Relaxed structures from a DFT study of Rh on Al's site at the 1/2⟨110⟩ edge dislocation in Al (Fm-3m)

They can include metastable forms and reference structures, such as a clean host or a free molecule. Learned potentials proposed many of the starting structures, and made any amorphous part.

The defect in the dipole's cell (Al743Rh), relaxed in PBEsol with the first 498 atoms held:
744
Lattice="44.2214 0 0 0.0733 27.8419 2.4589 0 0 9.8355" pbc="T T T"
Al 5.705 1.381 0.748
Al 17.616 1.38 0.744
Al 8.663 1.494 0.717
Al 11.652 1.538 0.703
Al 14.649 1.497 0.713
Al 41.128 0.952 0.814
Al 44.054 1.094 0.795
Al 2.763 1.239 0.775
Al 20.571 1.227 0.774
Al 29.549 7.71 0.784
Al 32.38 7.662 0.786
Al 35.214 7.672 0.785
Al 38.047 7.735 0.78
Al 26.724 7.805 0.781
Al 40.875 7.838 0.775
Al 23.913 7.932 0.781
Al 43.688 7.966 0.775
Al 2.254 8.104 0.787
Al 21.132 8.079 0.795
Al 18.395 8.247 0.841
Al 4.997 8.258 0.827
Al 7.69 8.405 0.917
Al 15.707 8.394 0.939
Al 10.361 8.413 1.019
Al 13.035 8.398 1.031
Al 7.086 3.719 1.524
Al 16.238 3.718 1.517
Al 10.112 3.793 1.476
Al 13.195 3.79 1.47
Al 39.597 3.172 1.621
Al 42.499 3.298 1.605
Al 1.188 3.435 1.587
Al 22.164 3.411 1.589
Al 4.118 3.578 1.564
Al 19.221 3.568 1.561
Al 30.992 10.008 1.591
Al 33.796 9.988 1.591
Al 36.602 10.023 1.591
Al 28.193 10.083 1.593
Al 39.405 10.11 1.591
Al 25.406 10.202 1.598
Al 42.198 10.234 1.595
Al 0.751 10.38 1.605
Al 22.637 10.352 1.61
Al 3.505 10.539 1.625
Al 19.889 10.521 1.634
Al 41.995 17.297 1.618
Al 0.529 17.454 1.637
Al 3.306 17.599 1.646
Al 6.101 17.719 1.649
Al 17.312 17.719 1.646
Al 8.904 17.8 1.65
Al 11.71 17.828 1.65
Al 14.514 17.8 1.649
Al 6.241 10.697 1.658
Al 17.155 10.689 1.668
Al 8.977 10.79 1.696
Al 11.7 10.8 1.716
Al 14.421 10.78 1.704
Al 11.655 6.036 2.095
Al 8.524 6.027 2.199
Al 14.783 6.018 2.173
Al 5.454 5.922 2.335
Al 17.883 5.912 2.322
Al 32.364 5.342 2.441
Al 35.23 5.352 2.439
Al 38.097 5.42 2.431
Al 26.625 5.492 2.425
Al 40.967 5.527 2.42
Al 23.745 5.62 2.411
Al 43.842 5.652 2.407
Al 2.512 5.784 2.388
Al 20.845 5.761 2.386
Al 37.968 12.394 2.403
Al 40.745 12.508 2.413
Al 43.51 12.657 2.426
Al 2.047 12.819 2.445
Al 21.346 12.799 2.448
Al 1.468 26.739 2.443
Al 4.394 26.88 2.424
Al 19.069 26.879 2.423
Al 7.321 27.003 2.404
Al 16.133 27.007 2.401
Al 4.802 12.976 2.467
Al 18.598 12.964 2.473
Al 7.563 13.094 2.491
Al 10.326 13.146 2.512
Al 13.083 13.143 2.515
Al 15.841 13.085 2.497
Al 43.249 19.729 2.456
Al 1.818 19.867 2.466
Al 4.633 19.992 2.464
Al 18.784 19.995 2.46
Al 7.463 20.091 2.46
Al 10.297 20.148 2.455
Al 13.13 20.15 2.454
Al 15.961 20.096 2.456
Al 42.76 26.595 2.463
Al 1.297 1.166 3.244
Al 4.233 1.311 3.221
Al 19.095 1.305 3.219
Al 7.181 1.444 3.191
Al 16.135 1.446 3.186
Al 10.153 1.526 3.166
Al 13.155 1.528 3.164
Al 30.964 7.679 3.245
Al 33.797 7.66 3.245
Al 36.631 7.697 3.241
Al 28.135 7.753 3.241
Al 39.463 7.782 3.236
Al 25.316 7.866 3.239
Al 42.284 7.9 3.233
Al 0.865 8.034 3.237
Al 22.517 8.003 3.244
Al 42.077 14.936 3.246
Al 39.665 0.886 3.283
Al 42.591 1.023 3.263
Al 3.632 8.179 3.261
Al 19.757 8.16 3.271
Al 6.349 8.34 3.325
Al 17.047 8.333 3.343
Al 0.611 15.098 3.266
Al 20.027 15.244 3.281
Al 3.373 15.255 3.282
Al 6.145 15.385 3.292
Al 17.263 15.379 3.293
Al 8.927 15.467 3.3
Al 11.709 15.494 3.305
Al 14.488 15.464 3.302
Al 0.233 22.114 3.297
Al 3.112 22.243 3.283
Al 5.983 22.359 3.272
Al 8.851 22.444 3.263
Al 14.583 22.448 3.261
Al 17.453 22.364 3.269
Al 11.717 22.477 3.258
Al 9.027 8.428 3.433
Al 11.697 8.394 3.499
Al 14.37 8.41 3.452
Al 11.652 3.796 3.923
Al 2.65 3.506 4.036
Al 20.697 3.488 4.035
Al 17.735 3.647 4
Al 5.596 3.651 4.005
Al 8.59 3.769 3.958
Al 14.726 3.768 3.95
Al 32.394 9.991 4.05
Al 35.199 9.999 4.049
Al 38.005 10.061 4.05
Al 38.147 3.118 4.088
Al 41.047 3.233 4.072
Al 23.627 3.337 4.059
Al 43.952 3.366 4.055
Al 29.592 10.04 4.051
Al 26.798 10.138 4.054
Al 40.803 10.168 4.051
Al 24.019 10.274 4.062
Al 43.587 10.305 4.057
Al 21.261 10.434 4.079
Al 2.13 10.458 4.072
Al 4.874 10.62 4.099
Al 18.521 10.609 4.109
Al 15.787 10.747 4.146
Al 7.609 10.757 4.136
Al 43.371 17.377 4.088
Al 1.915 17.529 4.102
Al 4.702 17.663 4.107
Al 18.706 17.662 4.103
Al 7.502 17.765 4.108
Al 10.307 17.821 4.109
Al 13.113 17.821 4.108
Al 15.914 17.766 4.107
Al 42.873 24.327 4.119
Al 1.567 24.467 4.101
Al 4.472 24.598 4.084
Al 18.979 24.6 4.082
Al 7.372 24.71 4.068
Al 16.072 24.715 4.065
Al 10.271 24.779 4.057
Al 13.17 24.782 4.056
Al 10.341 10.801 4.169
Al 13.059 10.794 4.173
Al 10.096 6.039 4.586
Al 13.213 6.032 4.57
Al 6.968 5.985 4.738
Al 16.353 5.978 4.715
Al 19.376 5.836 4.822
Al 3.973 5.853 4.828
Al 11.724 27.094 4.846
Al 33.797 5.339 4.899
Al 28.062 5.438 4.89
Al 36.663 5.38 4.894
Al 39.532 5.47 4.885
Al 25.187 5.554 4.878
Al 42.403 5.588 4.873
Al 1.063 5.718 4.858
Al 22.299 5.689 4.859
Al 39.358 12.445 4.867
Al 42.129 12.58 4.878
Al 0.669 12.738 4.894
Al 22.72 12.714 4.894
Al 3.424 12.899 4.914
Al 19.973 12.884 4.919
Al 6.181 13.042 4.938
Al 17.221 13.032 4.944
Al 41.868 19.656 4.902
Al 0.419 19.799 4.922
Al 3.223 19.931 4.925
Al 6.047 20.046 4.921
Al 17.374 20.05 4.917
Al 8.88 20.126 4.916
Al 14.546 20.129 4.914
Al 11.713 20.156 4.913
Al 41.292 26.522 4.933
Al 44.226 26.667 4.911
Al 2.931 26.811 4.892
Al 5.857 26.946 4.872
Al 17.601 26.947 4.871
Al 8.787 27.05 4.854
Al 14.664 27.054 4.852
Al 8.945 13.128 4.961
Al 14.462 13.121 4.967
Al 11.705 13.151 4.976
Al 8.663 1.494 5.635
Al 11.652 1.538 5.621
Al 14.649 1.497 5.631
Al 41.128 0.952 5.732
Al 44.054 1.094 5.713
Al 2.763 1.239 5.692
Al 20.571 1.227 5.692
Al 5.705 1.381 5.666
Al 17.616 1.38 5.662
Al 29.549 7.71 5.702
Al 32.38 7.662 5.704
Al 35.214 7.672 5.702
Al 38.047 7.735 5.698
Al 26.724 7.805 5.698
Al 40.875 7.838 5.693
Al 23.913 7.932 5.698
Al 43.688 7.966 5.693
Al 2.254 8.104 5.704
Al 21.132 8.079 5.712
Al 4.997 8.258 5.745
Al 40.7 14.858 5.694
Al 43.454 15.017 5.716
Al 1.99 15.178 5.734
Al 4.758 15.325 5.746
Al 18.647 15.317 5.747
Al 1.674 22.179 5.749
Al 4.548 22.304 5.736
Al 18.89 22.308 5.734
Al 7.418 22.407 5.726
Al 16.018 22.412 5.723
Al 10.284 22.468 5.719
Al 13.15 22.47 5.718
Al 18.395 8.247 5.759
Al 7.69 8.405 5.835
Al 7.536 15.433 5.756
Al 15.876 15.428 5.757
Al 10.318 15.488 5.762
Al 13.099 15.486 5.763
Al 43.008 22.048 5.767
Al 10.361 8.413 5.937
Al 13.035 8.397 5.948
Al 15.707 8.394 5.856
Al 7.086 3.719 6.442
Al 16.238 3.718 6.435
Al 10.112 3.792 6.393
Al 13.195 3.789 6.388
Al 39.597 3.172 6.539
Al 42.499 3.298 6.522
Al 1.188 3.435 6.505
Al 22.164 3.411 6.507
Al 4.118 3.578 6.481
Al 19.221 3.568 6.479
Al 30.992 10.008 6.509
Al 33.796 9.988 6.508
Al 36.602 10.023 6.508
Al 28.193 10.083 6.511
Al 39.405 10.11 6.509
Al 25.406 10.202 6.516
Al 42.198 10.234 6.512
Al 0.751 10.38 6.522
Al 22.637 10.352 6.528
Al 3.505 10.539 6.543
Al 41.995 17.297 6.536
Al 5.922 24.658 6.534
Al 17.525 24.662 6.532
Al 8.822 24.752 6.52
Al 11.72 24.79 6.514
Al 14.621 24.756 6.518
Al 19.889 10.521 6.552
Al 6.241 10.697 6.576
Al 17.155 10.689 6.586
Al 8.977 10.79 6.614
Al 11.7 10.8 6.634
Al 14.421 10.78 6.622
Al 0.529 17.454 6.555
Al 3.306 17.599 6.564
Al 6.101 17.719 6.567
Al 17.312 17.719 6.564
Al 8.904 17.8 6.567
Al 11.71 17.828 6.567
Al 14.514 17.8 6.566
Al 0.112 24.398 6.568
Al 3.02 24.534 6.551
Al 11.655 6.036 7.013
Al 8.525 6.027 7.116
Al 14.782 6.018 7.09
Al 17.883 5.912 7.24
Al 38.097 5.42 7.349
Al 26.625 5.492 7.343
Al 40.967 5.527 7.338
Al 23.745 5.62 7.328
Al 43.842 5.652 7.325
Al 2.512 5.784 7.306
Al 20.845 5.761 7.304
Al 5.454 5.922 7.253
Al 37.968 12.394 7.321
Al 40.745 12.508 7.331
Al 43.51 12.657 7.344
Al 4.394 26.88 7.342
Al 19.069 26.879 7.341
Al 7.321 27.003 7.321
Al 16.133 27.007 7.319
Al 10.255 27.081 7.307
Al 13.195 27.084 7.307
Al 32.364 5.342 7.358
Al 35.23 5.352 7.356
Al 2.047 12.819 7.362
Al 21.346 12.799 7.365
Al 4.802 12.976 7.385
Al 18.598 12.964 7.391
Al 7.563 13.094 7.408
Al 10.326 13.146 7.43
Al 13.083 13.143 7.433
Al 15.841 13.085 7.415
Al 43.249 19.729 7.374
Al 1.818 19.867 7.383
Al 4.633 19.992 7.382
Al 18.784 19.995 7.377
Al 7.463 20.091 7.377
Al 10.297 20.148 7.373
Al 13.13 20.15 7.372
Al 15.961 20.096 7.374
Al 42.76 26.595 7.38
Al 1.468 26.739 7.361
Al 4.233 1.311 8.139
Al 19.095 1.305 8.136
Al 7.181 1.444 8.108
Al 16.135 1.446 8.104
Al 10.153 1.526 8.083
Al 13.154 1.528 8.081
Al 39.665 0.886 8.2
Al 42.591 1.023 8.18
Al 1.297 1.166 8.161
Al 30.964 7.68 8.162
Al 33.797 7.66 8.162
Al 36.631 7.697 8.159
Al 28.135 7.753 8.158
Al 39.463 7.782 8.153
Al 25.316 7.866 8.156
Al 42.284 7.9 8.15
Al 0.865 8.034 8.155
Al 22.518 8.003 8.161
Al 3.632 8.179 8.178
Al 19.757 8.159 8.188
Al 6.349 8.34 8.242
Al 42.077 14.936 8.164
Al 0.611 15.098 8.184
Al 20.027 15.244 8.198
Al 3.373 15.255 8.199
Al 6.145 15.385 8.21
Al 17.263 15.379 8.211
Al 8.927 15.467 8.218
Al 11.709 15.494 8.223
Al 14.488 15.464 8.22
Al 0.233 22.114 8.215
Al 3.112 22.243 8.201
Al 5.983 22.359 8.19
Al 8.851 22.444 8.18
Al 14.583 22.448 8.178
Al 17.453 22.364 8.187
Al 11.717 22.477 8.176
Al 17.047 8.334 8.26
Al 9.026 8.428 8.35
Al 11.697 8.394 8.416
Al 14.37 8.41 8.369
Al 11.652 3.796 8.841
Al 17.735 3.647 8.917
Al 5.597 3.651 8.922
Al 8.59 3.769 8.875
Al 14.726 3.768 8.867
Al 38.147 3.118 9.005
Al 41.047 3.233 8.989
Al 23.627 3.337 8.976
Al 43.952 3.366 8.972
Al 2.649 3.506 8.953
Al 20.697 3.488 8.953
Al 29.592 10.04 8.968
Al 32.394 9.991 8.967
Al 35.199 9.999 8.967
Al 26.798 10.138 8.971
Al 38.005 10.061 8.967
Al 40.803 10.168 8.969
Al 24.019 10.274 8.979
Al 43.587 10.305 8.975
Al 21.261 10.434 8.996
Al 2.13 10.458 8.99
Al 4.874 10.62 9.017
Al 18.522 10.609 9.026
Al 43.371 17.377 9.005
Al 1.915 17.529 9.019
Al 4.702 17.663 9.024
Al 18.706 17.662 9.021
Al 7.502 17.765 9.025
Al 10.307 17.821 9.026
Al 13.113 17.821 9.025
Al 15.914 17.766 9.024
Al 42.874 24.327 9.037
Al 1.567 24.467 9.018
Al 4.472 24.598 9.001
Al 18.979 24.6 8.999
Al 7.372 24.71 8.985
Al 16.072 24.715 8.983
Al 10.271 24.779 8.975
Al 13.17 24.782 8.974
Al 15.787 10.747 9.063
Al 7.609 10.757 9.053
Al 10.341 10.801 9.086
Al 13.059 10.794 9.09
Al 10.095 6.039 9.503
Al 13.213 6.032 9.488
Al 16.352 5.978 9.631
Al 19.376 5.836 9.739
Al 3.973 5.853 9.745
Al 6.968 5.985 9.654
Al 33.797 5.339 9.816
Al 28.062 5.438 9.807
Al 36.663 5.38 9.811
Al 39.532 5.47 9.802
Al 25.187 5.554 9.795
Al 42.403 5.588 9.79
Al 1.063 5.718 9.775
Al 22.299 5.689 9.777
Al 39.358 12.445 9.784
Al 42.129 12.58 9.795
Al 0.669 12.738 9.811
Al 22.72 12.714 9.812
Al 3.424 12.899 9.832
Al 19.973 12.884 9.837
Al 41.868 19.656 9.819
Al 0.419 19.799 9.839
Al 3.223 19.932 9.842
Al 6.047 20.046 9.838
Al 17.374 20.05 9.834
Al 8.88 20.126 9.833
Al 14.546 20.129 9.831
Al 11.713 20.156 9.83
Al 44.226 26.667 9.828
Al 2.931 26.811 9.81
Al 5.857 26.946 9.79
Al 17.601 26.948 9.788
Al 8.787 27.05 9.771
Al 11.724 27.094 9.764
Al 14.664 27.054 9.77
Al 6.181 13.042 9.855
Al 17.221 13.032 9.861
Al 8.945 13.128 9.878
Al 14.462 13.122 9.884
Al 11.705 13.151 9.893
Al 41.292 26.522 9.85
Al 40.7 14.858 10.611
Al 43.454 15.017 10.633
Al 7.418 22.407 10.643
Al 16.018 22.412 10.64
Al 10.284 22.468 10.636
Al 13.15 22.47 10.635
Al 1.99 15.178 10.651
Al 4.758 15.325 10.664
Al 18.647 15.317 10.664
Al 7.536 15.433 10.673
Al 15.876 15.428 10.674
Al 10.318 15.488 10.68
Al 13.099 15.486 10.681
Al 43.008 22.048 10.684
Al 1.674 22.179 10.666
Al 4.548 22.304 10.654
Al 18.89 22.308 10.651
Al 17.525 24.662 11.449
Al 8.822 24.751 11.437
Al 11.72 24.79 11.431
Al 14.621 24.756 11.435
Al 0.112 24.398 11.485
Al 3.02 24.534 11.468
Al 5.922 24.658 11.452
Al 10.255 27.081 12.225
Al 13.195 27.084 12.224
Al 32.321 0.682 0.843
Al 35.24 0.702 0.842
Al 29.407 0.763 0.814
Al 38.197 0.83 0.838
Al 26.454 0.923 0.801
Al 23.512 1.073 0.789
Al 33.809 16.999 1.54
Al 30.903 3.037 1.631
Al 33.793 3.006 1.641
Al 28.003 3.132 1.612
Al 36.688 3.063 1.634
Al 25.086 3.27 1.605
Al 36.533 17.016 1.567
Al 31.082 17.075 1.551
Al 39.262 17.133 1.595
Al 28.366 17.174 1.574
Al 25.62 17.284 1.597
Al 22.87 17.445 1.62
Al 20.099 17.595 1.639
Al 32.511 19.382 2.257
Al 35.164 19.357 2.299
Al 29.841 19.536 2.271
Al 29.499 5.387 2.434
Al 32.403 12.327 2.396
Al 35.185 12.33 2.399
Al 29.626 12.381 2.4
Al 26.855 12.488 2.41
Al 24.098 12.636 2.426
Al 37.817 19.418 2.37
Al 27.101 19.546 2.392
Al 40.506 19.578 2.429
Al 24.371 19.72 2.432
Al 21.995 26.734 2.437
Al 21.594 19.865 2.452
Al 30.889 26.187 2.487
Al 33.828 26.186 2.502
Al 36.875 26.338 2.534
Al 27.887 26.422 2.465
Al 39.818 26.455 2.491
Al 24.935 26.58 2.45
Al 24.981 0.999 3.25
Al 22.041 1.15 3.24
Al 31.039 14.695 3.196
Al 33.796 14.661 3.194
Al 36.56 14.687 3.21
Al 28.285 14.782 3.214
Al 39.322 14.786 3.227
Al 25.535 14.926 3.235
Al 30.859 0.726 3.295
Al 33.789 0.693 3.317
Al 27.926 0.849 3.26
Al 36.722 0.766 3.301
Al 22.785 15.083 3.259
Al 26.117 21.96 3.288
Al 41.557 21.982 3.327
Al 23.201 22.11 3.283
Al 20.323 22.243 3.275
Al 38.599 21.844 3.41
Al 29.272 21.888 3.351
Al 32.401 21.723 3.633
Al 35.514 21.755 3.625
Al 32.448 17.014 4.002
Al 35.169 16.995 4.016
Al 29.719 17.076 4.016
Al 37.901 17.062 4.041
Al 26.99 17.209 4.05
Al 32.349 3.01 4.102
Al 35.242 3.031 4.1
Al 29.451 3.078 4.083
Al 26.546 3.2 4.066
Al 40.629 17.215 4.066
Al 24.245 17.364 4.069
Al 21.485 17.522 4.089
Al 27.789 24.14 4.096
Al 24.815 24.308 4.085
Al 21.882 24.462 4.09
Al 30.855 24.004 4.242
Al 33.89 23.984 4.213
Al 36.975 24.057 4.225
Al 39.936 24.187 4.152
Al 31.147 19.396 4.708
Al 33.82 19.391 4.728
Al 36.481 19.367 4.791
Al 28.485 19.526 4.767
Al 30.933 5.35 4.898
Al 33.793 12.32 4.858
Al 28.241 12.43 4.864
Al 31.012 12.351 4.858
Al 36.577 12.355 4.861
Al 25.475 12.558 4.876
Al 39.151 19.496 4.866
Al 25.755 19.644 4.878
Al 22.991 19.793 4.904
Al 20.19 19.929 4.913
Al 29.389 26.336 4.932
Al 26.412 26.496 4.903
Al 23.464 26.653 4.898
Al 20.531 26.806 4.89
Al 32.379 26.237 4.992
Al 35.362 26.271 4.993
Al 38.347 26.391 4.974
Al 29.387 0.784 5.744
Al 26.446 0.93 5.716
Al 23.508 1.077 5.706
Al 29.662 14.739 5.668
Al 32.417 14.669 5.657
Al 35.174 14.67 5.662
Al 37.941 14.73 5.678
Al 26.907 14.843 5.685
Al 24.161 15.002 5.707
Al 21.409 15.166 5.73
Al 27.56 21.9 5.743
Al 24.64 22.039 5.744
Al 21.752 22.175 5.733
Al 32.319 0.679 5.778
Al 35.253 0.716 5.774
Al 38.193 0.822 5.75
Al 40.087 21.914 5.818
Al 30.757 21.774 6.011
Al 37.068 21.793 5.959
Al 33.874 21.766 6.119
Al 27.999 3.139 6.536
Al 25.085 3.27 6.523
Al 31.089 17.04 6.471
Al 33.796 17.025 6.467
Al 36.527 17.023 6.486
Al 28.347 17.13 6.493
Al 39.261 17.136 6.514
Al 25.616 17.29 6.515
Al 22.867 17.448 6.539
Al 26.244 24.249 6.541
Al 23.33 24.391 6.546
Al 20.425 24.532 6.546
Al 30.903 3.033 6.557
Al 33.793 3.009 6.562
Al 36.691 3.066 6.553
Al 20.097 17.594 6.556
Al 29.222 24.07 6.59
Al 38.457 24.118 6.642
Al 41.409 24.259 6.593
Al 35.411 23.999 6.686
Al 32.32 23.963 6.779
Al 29.8 19.394 7.199
Al 35.123 19.387 7.197
Al 32.451 19.498 7.197
Al 32.401 12.331 7.317
Al 35.184 12.332 7.318
Al 29.626 12.386 7.32
Al 26.857 12.493 7.33
Al 24.097 12.635 7.343
Al 37.798 19.42 7.29
Al 27.129 19.578 7.315
Al 40.499 19.58 7.347
Al 29.501 5.39 7.356
Al 24.388 19.726 7.357
Al 21.593 19.86 7.367
Al 30.85 26.282 7.42
Al 36.848 26.319 7.442
Al 27.874 26.436 7.366
Al 39.821 26.455 7.41
Al 24.923 26.589 7.356
Al 21.995 26.732 7.354
Al 33.859 26.226 7.48
Al 31.037 14.702 8.123
Al 33.791 14.671 8.114
Al 36.556 14.693 8.127
Al 28.287 14.791 8.137
Al 39.321 14.787 8.144
Al 30.861 0.688 8.215
Al 33.774 0.674 8.224
Al 36.728 0.769 8.222
Al 27.921 0.851 8.19
Al 24.976 1.004 8.175
Al 22.038 1.153 8.16
Al 25.533 14.925 8.156
Al 22.785 15.084 8.177
Al 29 21.813 8.23
Al 26.1 21.984 8.215
Al 41.558 21.981 8.243
Al 23.189 22.106 8.19
Al 20.322 22.241 8.194
Al 38.6 21.845 8.33
Al 35.534 21.757 8.482
Al 32.218 21.818 8.774
Al 32.439 17.047 8.925
Al 35.158 17.015 8.927
Al 32.346 3.013 9.015
Al 35.237 3.024 9.018
Al 29.457 3.075 9.002
Al 26.544 3.201 8.987
Al 29.722 17.121 8.954
Al 37.894 17.067 8.958
Al 26.982 17.206 8.963
Al 40.626 17.215 8.985
Al 24.243 17.368 8.987
Al 21.483 17.519 9.008
Al 27.66 24.195 9.001
Al 24.77 24.326 9.006
Al 21.877 24.461 9.007
Al 30.575 23.976 9.059
Al 36.967 24.056 9.118
Al 39.939 24.187 9.073
Al 33.93 23.952 9.223
Al 33.802 19.434 9.631
Al 36.468 19.37 9.704
Al 28.476 19.523 9.742
Al 31.134 19.508 9.685
Al 30.933 5.355 9.817
Al 31.012 12.349 9.776
Al 33.792 12.325 9.774
Al 28.242 12.43 9.783
Al 36.577 12.354 9.779
Al 25.476 12.562 9.793
Al 39.148 19.495 9.781
Al 25.764 19.658 9.792
Al 22.987 19.789 9.815
Al 20.192 19.929 9.833
Al 26.385 26.521 9.829
Al 23.459 26.661 9.819
Al 20.532 26.807 9.807
Al 32.317 26.132 9.91
Al 29.34 26.333 9.857
Al 35.369 26.268 9.927
Al 38.345 26.389 9.884
Rh 30.085 21.783 10.541
Al 32.413 14.677 10.57
Al 35.176 14.667 10.574
Al 37.942 14.729 10.593
Al 29.661 14.752 10.584
Al 26.912 14.853 10.605
Al 24.159 14.999 10.622
Al 21.407 15.163 10.647
Al 27.522 21.903 10.706
Al 40.091 21.913 10.735
Al 24.609 22.041 10.655
Al 21.753 22.175 10.654
Al 37.077 21.786 10.865
Al 34.046 21.745 11.064
Al 32.014 23.597 11.441
Al 29.195 24.055 11.494
Al 26.264 24.243 11.47
Al 41.41 24.259 11.511
Al 23.33 24.395 11.473
Al 20.428 24.533 11.463
Al 35.494 24.022 11.641
Al 38.453 24.115 11.554
